Relaxed structures from a DFT study of interstitial H near the interface of SiO2 on Si(001) (model 2)

They can include metastable forms and reference structures, such as a clean host or a free molecule. Learned potentials proposed many of the starting structures, and made any amorphous part.

A periodic cell (H13O168Si334, charge +1), relaxed in HSE06:
515
Lattice="12.1738 12.1738 0 -12.1738 12.1738 0 0.0833 -0.0539 29.9199" pbc="T T T"
H -0.071 8.161 0.071
H -0.073 20.333 0.071
Si -3.127 6.942 0.225
Si -3.128 19.116 0.228
Si -5.147 10.743 0.545
Si 7.027 10.742 0.547
Si 4.103 5.251 0.681
O -4.338 7.925 0.687
O 7.834 7.922 0.692
Si 4.101 17.421 0.677
Si -11.249 12.576 0.831
Si 0.928 12.575 0.833
O -3.578 5.572 0.954
O -3.576 17.744 0.954
Si -2.124 3.006 1.107
O 3.887 6.798 1.089
Si -1.03 7.746 1.107
Si -2.124 15.181 1.108
O 3.882 18.968 1.084
Si -1.032 19.921 1.108
Si 0.009 4.096 1.23
O -10.137 11.425 1.165
O 2.039 11.425 1.17
H -8.65 13.397 1.167
H 3.523 13.385 1.159
Si -7.264 13.927 1.238
Si 4.908 13.919 1.234
Si 0.01 16.27 1.233
Si -1.266 11.635 1.28
Si 10.906 11.636 1.281
O 2.983 9.097 1.907
O 2.978 21.269 1.902
Si -4.867 8.843 1.952
Si 7.308 8.844 1.958
Si -6.025 12.22 2.22
Si 6.151 12.219 2.223
Si 1.122 2.335 2.301
Si -3.443 4.586 2.251
Si 1.124 14.507 2.303
Si -3.442 16.761 2.253
Si 3.541 7.651 2.433
Si -7.437 15.93 2.378
Si 4.733 15.921 2.371
Si 3.536 19.823 2.427
Si -0.132 6.064 2.478
Si -1.184 9.646 2.481
Si -9.667 10.559 2.465
Si 2.512 10.561 2.47
Si -2.254 13.319 2.496
Si 9.918 13.32 2.497
Si -0.133 18.239 2.479
Si -1.186 21.821 2.482
Si -6.591 8.002 3.515
Si 5.585 8.006 3.524
Si -5.441 16.444 3.547
Si 6.73 16.432 3.536
Si -3.148 9.185 3.628
Si 9.026 9.188 3.633
Si -7.824 11.494 3.614
Si 4.356 11.493 3.622
Si -4.248 12.833 3.642
Si 7.928 12.831 3.647
Si 2.949 3.005 3.677
Si 1.787 6.674 3.712
Si 2.952 15.172 3.68
Si 1.787 18.846 3.71
Si -1.905 5.455 3.836
Si 0.632 10.216 3.838
Si -1.906 17.631 3.838
Si 0.631 22.391 3.837
Si -0.53 1.813 3.882
Si -0.53 13.986 3.882
Si -6.058 6.111 4.883
Si 6.126 6.125 4.904
Si -2.542 7.35 5.049
Si -7.247 9.713 5.016
Si 4.936 9.716 5.028
Si -3.688 10.992 5.018
Si 8.488 10.992 5.027
Si -8.509 13.336 4.966
Si 3.677 13.335 4.976
Si -4.869 14.648 4.995
Si 7.305 14.647 4.997
Si 2.386 17.004 5.049
Si 2.386 4.834 5.053
Si 0.049 12.105 5.13
Si -2.542 19.525 5.053
Si 0.041 24.277 5.131
Si -1.205 3.653 5.166
Si 1.219 8.426 5.176
Si -1.203 15.827 5.165
Si 1.216 20.598 5.173
Si 4.286 5.478 6.308
Si -6.704 14.012 6.336
Si 4.285 17.645 6.303
Si -4.331 6.674 6.383
Si -0.678 7.883 6.437
Si -9.077 9.09 6.405
Si 3.101 9.091 6.409
Si -5.48 10.356 6.395
Si 6.702 10.358 6.412
Si -1.841 11.536 6.395
Si 10.332 11.536 6.407
Si -10.286 12.737 6.414
Si 1.893 12.734 6.418
Si 5.484 13.999 6.353
Si -3.065 15.209 6.428
Si 9.109 15.202 6.43
Si -4.324 18.876 6.41
Si -0.679 20.058 6.436
Si 0.614 4.27 6.49
Si 0.616 16.443 6.489
Si 3.68 7.269 7.746
Si -4.937 8.495 7.723
Si -6.115 12.185 7.711
Si 6.095 12.184 7.74
Si -2.421 13.365 7.749
Si -7.3 15.833 7.715
Si 4.882 15.83 7.713
Si 3.667 19.435 7.738
Si 1.247 2.396 7.769
Si -3.675 4.868 7.765
Si -0.033 6.089 7.821
Si 7.276 8.528 7.772
Si -1.238 9.734 7.775
Si -9.704 10.917 7.768
Si 2.483 10.919 7.774
Si 9.737 13.363 7.762
Si 1.258 14.571 7.768
Si -3.676 17.046 7.767
Si -0.036 18.26 7.817
Si -1.241 21.899 7.781
Si -0.591 1.776 9.115
Si 3.062 3.037 9.112
Si 1.834 6.711 9.119
Si -6.725 7.901 9.126
Si 5.462 7.916 9.133
Si -3.09 9.049 9.053
Si 9.106 9.117 9.125
Si 0.625 10.318 9.117
Si -7.899 11.573 9.116
Si 4.294 11.569 9.121
Si -4.287 12.818 9.053
Si 7.922 12.754 9.111
Si -0.586 13.963 9.116
Si 3.073 15.211 9.115
Si -5.493 16.429 9.12
Si 6.687 16.417 9.123
Si 1.826 18.884 9.119
Si 0.614 22.505 9.112
Si -1.855 5.46 9.154
Si -1.859 17.637 9.152
Si -3.955 10.854 10.263
Si -1.227 3.597 10.459
Si 2.442 4.873 10.454
Si -6.078 6.091 10.47
Si 6.097 6.1 10.475
Si -2.454 7.313 10.496
Si 1.239 8.531 10.508
Si -7.348 9.741 10.471
Si 4.875 9.756 10.489
Si 8.528 10.943 10.488
Si 0.108 12.162 10.488
Si -8.516 13.377 10.487
Si 3.7 13.385 10.487
Si -4.9 14.575 10.47
Si 7.299 14.562 10.461
Si -1.221 15.78 10.459
Si 2.445 17.047 10.451
Si -2.451 19.489 10.489
Si 1.212 20.704 10.499
Si 0.017 24.305 10.506
H -2.605 10.967 11.117
Si 0.603 4.25 11.78
Si 4.273 5.482 11.811
Si -4.268 6.718 11.847
Si -0.619 7.939 11.844
Si 6.699 10.367 11.838
Si -3.054 15.144 11.793
Si 9.125 15.129 11.807
Si 0.608 16.427 11.784
Si 4.274 17.653 11.813
Si -4.265 18.903 11.848
Si -9.154 9.179 11.866
Si 3.055 9.187 11.867
Si -5.557 10.342 11.869
Si 10.364 11.498 11.866
Si -10.321 12.738 11.87
Si 1.915 12.753 11.888
Si -6.702 13.967 11.861
Si 5.506 13.966 11.868
Si -0.635 20.11 11.85
Si -1.513 11.599 12.091
Si 1.247 2.441 13.13
Si -3.668 4.814 13.084
Si -0.049 6.068 13.124
Si 3.695 7.334 13.136
Si 1.259 14.623 13.133
Si -3.67 16.997 13.083
Si -0.047 18.244 13.122
Si 3.692 19.509 13.132
Si -4.811 8.588 13.213
Si 7.354 8.6 13.212
Si 9.715 13.304 13.202
Si -2.485 13.359 13.245
Si -7.272 15.833 13.168
Si 4.911 15.83 13.168
Si -9.749 10.945 13.343
Si -6.155 12.138 13.264
Si 6.044 12.123 13.261
Si -1.192 21.894 13.318
Si -1.128 9.673 13.394
Si 2.454 10.941 13.354
Si -0.574 1.79 14.438
Si 1.807 6.74 14.367
Si 1.805 18.914 14.368
Si 3.08 3.035 14.485
Si -1.899 5.416 14.452
Si -6.653 7.961 14.502
Si 5.524 7.958 14.503
Si -0.554 13.972 14.456
Si 3.092 15.213 14.491
Si -5.428 16.433 14.514
Si 6.749 16.433 14.521
Si -1.896 17.592 14.451
Si -4.316 12.674 14.605
Si 7.881 12.685 14.592
Si -3.037 9.171 14.705
Si 9.136 9.164 14.694
Si -7.916 11.496 14.749
Si 0.655 10.339 14.811
Si 4.285 11.496 14.754
Si 0.599 22.518 14.762
Si 2.549 4.981 15.671
Si 2.552 17.159 15.673
Si -1.2 3.59 15.766
Si -5.811 6.201 15.796
Si -2.765 7.105 15.85
Si -4.775 14.611 15.842
Si 7.406 14.607 15.843
Si -1.199 15.774 15.775
Si -5.81 18.372 15.794
Si -2.768 19.281 15.848
Si -8.513 13.459 15.949
Si -0.022 0.145 16.006
Si 1.186 8.328 15.987
Si -0.013 12.32 16.022
Si 3.671 13.457 15.951
Si 1.161 20.519 15.963
Si -7.311 9.565 16.109
Si 4.872 9.561 16.115
Si -3.684 10.98 16.163
Si 8.492 10.98 16.151
O -4.298 6.656 16.408
O -4.297 18.819 16.41
Si 0.617 4.478 16.928
Si 0.622 16.659 16.933
Si 4.239 6.024 17.002
Si 4.235 18.208 17.003
Si -0.684 7.279 17.114
Si -0.689 19.456 17.109
Si -2.066 12.446 17.239
Si 10.107 12.443 17.235
Si -6.613 14.157 17.184
Si 5.568 14.16 17.185
Si -2.823 14.768 17.174
Si 9.353 14.768 17.176
Si 3.233 8.203 17.289
Si -10.383 13.094 17.334
Si 1.803 13.102 17.341
Si 3.212 20.387 17.276
Si -5.43 9.958 17.543
Si 6.753 9.963 17.543
O -0.057 5.841 17.567
O -0.053 18.022 17.567
O 5.325 15.517 18.044
O -6.852 15.507 18.052
H -10.011 11.968 18.225
H 2.166 11.972 18.23
O -6.162 13.015 18.234
O 6.005 13.023 18.247
Si 1.468 3.01 18.499
O -0.843 8.061 18.515
Si 1.472 15.191 18.503
O -0.847 20.239 18.51
O -3.047 3.357 18.632
O -3.051 15.529 18.63
Si 4.281 4.402 18.677
Si 4.285 16.583 18.675
O 3.013 8.487 18.893
O 2.999 20.667 18.882
O 2.903 3.611 19.003
Si -6.157 11.611 19.017
Si 6.019 11.613 19.019
O 2.908 15.791 19.004
O -2.233 10.159 19.148
O 9.935 10.16 19.154
O -3.335 7.86 19.422
Si -4.886 8.402 19.356
Si 7.285 8.404 19.357
Si -1.673 11.653 19.399
Si 10.499 11.655 19.395
O -3.338 20.033 19.424
O -5.913 7.139 19.5
O 6.256 7.14 19.501
Si -1.919 8.639 19.546
Si -1.922 20.813 19.543
O -7.641 11.375 19.624
O 4.535 11.368 19.627
O 0.497 2.953 19.79
O 0.504 15.131 19.796
O -0.107 11.702 19.851
O -0.108 23.874 19.85
O 4.886 4.943 20.071
O 4.89 17.117 20.07
O -5.108 11.701 20.249
Si -3.261 15.376 20.235
Si 8.912 15.379 20.236
O 7.066 11.704 20.252
Si 2.947 8.31 20.504
O -4.267 14.148 20.506
O 7.905 14.152 20.509
Si 2.942 20.486 20.493
Si 5.39 6.362 20.648
H -5.103 9.227 20.564
H 7.068 9.226 20.567
O -2.529 12.227 20.646
O 9.647 12.234 20.642
Si 5.39 18.538 20.647
O -9.844 12.192 20.798
O 2.333 12.189 20.799
O -1.844 2.885 20.928
O 1.45 7.895 20.946
O -1.841 15.051 20.92
O 1.448 20.068 20.942
O -3.916 4.494 20.972
O 4.08 7.255 21.003
O -1.185 8.654 20.97
Si -8.521 11.263 20.971
Si 3.657 11.261 20.974
Si -4.051 12.635 21.024
Si 8.125 12.639 21.024
O -3.911 16.663 20.974
O 4.078 19.432 20.99
O -1.188 20.824 20.968
Si -0.264 2.764 21.192
O -8.931 9.726 21.191
O 3.246 9.725 21.2
Si -11.419 12.11 21.171
Si 0.758 12.11 21.173
Si -0.263 14.937 21.193
Si 0.033 7.904 21.728
Si 0.031 20.078 21.725
O 0.186 1.324 21.76
O -0.458 6.374 21.821
O 0.189 13.497 21.761
O -0.457 18.546 21.821
O -5.85 5.99 21.922
O -5.846 18.16 21.92
O -7.631 11.702 22.233
O 4.546 11.704 22.236
O 0.12 3.856 22.295
O 0.635 10.986 22.295
O 0.112 16.028 22.3
Si -4.819 16.955 22.299
Si 7.352 16.957 22.298
O 0.636 23.162 22.295
H -4.235 12.504 22.47
H 7.945 12.507 22.47
O -5.579 15.588 22.742
O 6.592 15.59 22.741
Si -0.167 5.285 22.963
Si -0.168 17.46 22.965
O 0.125 8.636 23.177
O 0.125 20.81 23.173
O -3.918 5.214 23.576
Si 0.05 10.209 23.565
O -3.917 17.388 23.577
Si 0.05 22.382 23.563
O 1.147 5.78 23.734
O -7.19 13.737 23.735
O 4.983 13.738 23.737
O 1.148 17.951 23.735
O -1.461 10.739 23.806
O 10.713 10.738 23.805
Si -7.568 12.176 23.77
Si 4.607 12.177 23.772
O -1.361 5.296 24.031
O -1.361 17.474 24.034
Si -6.059 14.817 24.084
Si 6.115 14.818 24.084
O -9.015 11.92 24.441
O 3.159 11.92 24.442
Si -2.752 4.79 24.623
O -6.452 11.387 24.613
O 5.723 11.389 24.617
Si -2.752 16.966 24.627
O -2.624 3.179 24.753
O -3.964 10.629 24.789
O 8.21 10.626 24.787
O -4.841 14.043 24.833
O 7.332 14.043 24.831
O -2.623 15.355 24.756
O 0.976 10.499 24.864
O 0.976 22.671 24.862
O 3.228 5.225 25.031
O 5.603 6.349 24.96
O -5.849 8.873 24.968
O 6.322 8.872 24.965
Si -2.448 11.094 25.036
Si 9.725 11.093 25.034
O 3.228 17.4 25.032
O 5.603 18.525 24.96
O -6.706 15.914 25.062
O 5.469 15.916 25.062
Si 1.645 5.403 25.207
O -2.519 12.711 25.226
O 9.654 12.709 25.224
Si 1.645 17.576 25.207
Si -5.447 10.385 25.355
Si 6.727 10.383 25.355
Si 8.832 14.088 25.449
Si 4.737 5.094 25.497
Si -9.788 10.985 25.498
Si 2.388 10.985 25.499
Si -3.341 14.09 25.451
Si 4.738 17.269 25.497
O 0.971 3.981 25.633
O 0.973 16.153 25.633
Si -6.137 7.595 25.892
Si 6.036 7.594 25.89
O -8.871 9.716 25.9
O 3.303 9.715 25.9
O -2.991 5.466 26.078
O -2.992 17.641 26.08
O 1.267 6.62 26.209
O -1.865 10.191 26.24
O 10.308 10.19 26.239
O 1.265 18.793 26.209
O -9.273 14.618 26.565
O 2.902 14.62 26.575
O -4.816 7.236 26.747
O 7.357 7.238 26.746
O 0.441 1.564 26.848
Si 1.374 2.911 26.786
O 0.442 13.736 26.849
Si 1.373 15.084 26.788
O -7.336 7.901 26.927
O 4.837 7.899 26.926
O -10.042 11.762 26.887
O 2.135 11.761 26.889
O -5.518 10.546 26.984
O 6.659 10.541 26.984
O -3.408 14.385 27.035
O 8.766 14.383 27.033
O 4.736 5.144 27.112
O 4.737 17.319 27.113
H -8.557 14.81 27.175
H 3.617 14.816 27.186
Si -3.911 6.018 27.288
Si -8.453 8.993 27.293
Si 3.722 8.992 27.293
Si -3.912 18.194 27.29
O -0.16 8.507 27.51
O -0.16 20.681 27.51
Si 1.083 7.432 27.597
Si -1.048 9.878 27.585
Si 1.082 19.606 27.596
Si -1.049 22.052 27.584
Si -11.28 12.406 27.686
Si 0.896 12.405 27.688
O -4.876 16.977 27.775
O 7.299 16.975 27.775
O 2.418 8.293 27.936
O -0.171 11.21 27.872
O 2.417 20.466 27.936
O -0.173 23.384 27.869
O -6.754 15.081 28.097
O 5.418 15.08 28.095
O 1.16 3.696 28.165
O 1.149 15.869 28.166
Si -6.41 16.672 28.158
Si 5.764 16.67 28.157
O -7.756 10.035 28.332
O 4.42 10.033 28.331
O -6.693 12.456 28.29
O 5.484 12.453 28.285
Si -6.351 10.86 28.363
Si 5.826 10.857 28.363
O -3.043 6.581 28.54
O -2.886 12.328 28.529
O 9.286 12.327 28.528
Si 8.865 13.888 28.55
O -3.046 18.757 28.542
Si -3.309 13.888 28.551
O 0.908 6.282 28.742
O 0.907 18.456 28.743
O -2.169 9.789 28.775
O -2.17 21.963 28.775
Si 5.849 13.834 29.05
Si -6.325 13.837 29.053
O -10.909 12.906 29.185
O 1.267 12.905 29.186
Si 1.3 4.796 29.313
O -4.733 13.973 29.302
O 7.44 13.974 29.299
Si 1.297 16.97 29.313
O -2.325 2.65 29.422
O -2.325 14.824 29.424
Si -2.781 11.089 29.601
Si 9.392 11.089 29.602
O -6.702 17.291 29.611
O 5.472 17.288 29.611
O 2.858 4.742 29.799
O 2.857 16.912 29.791
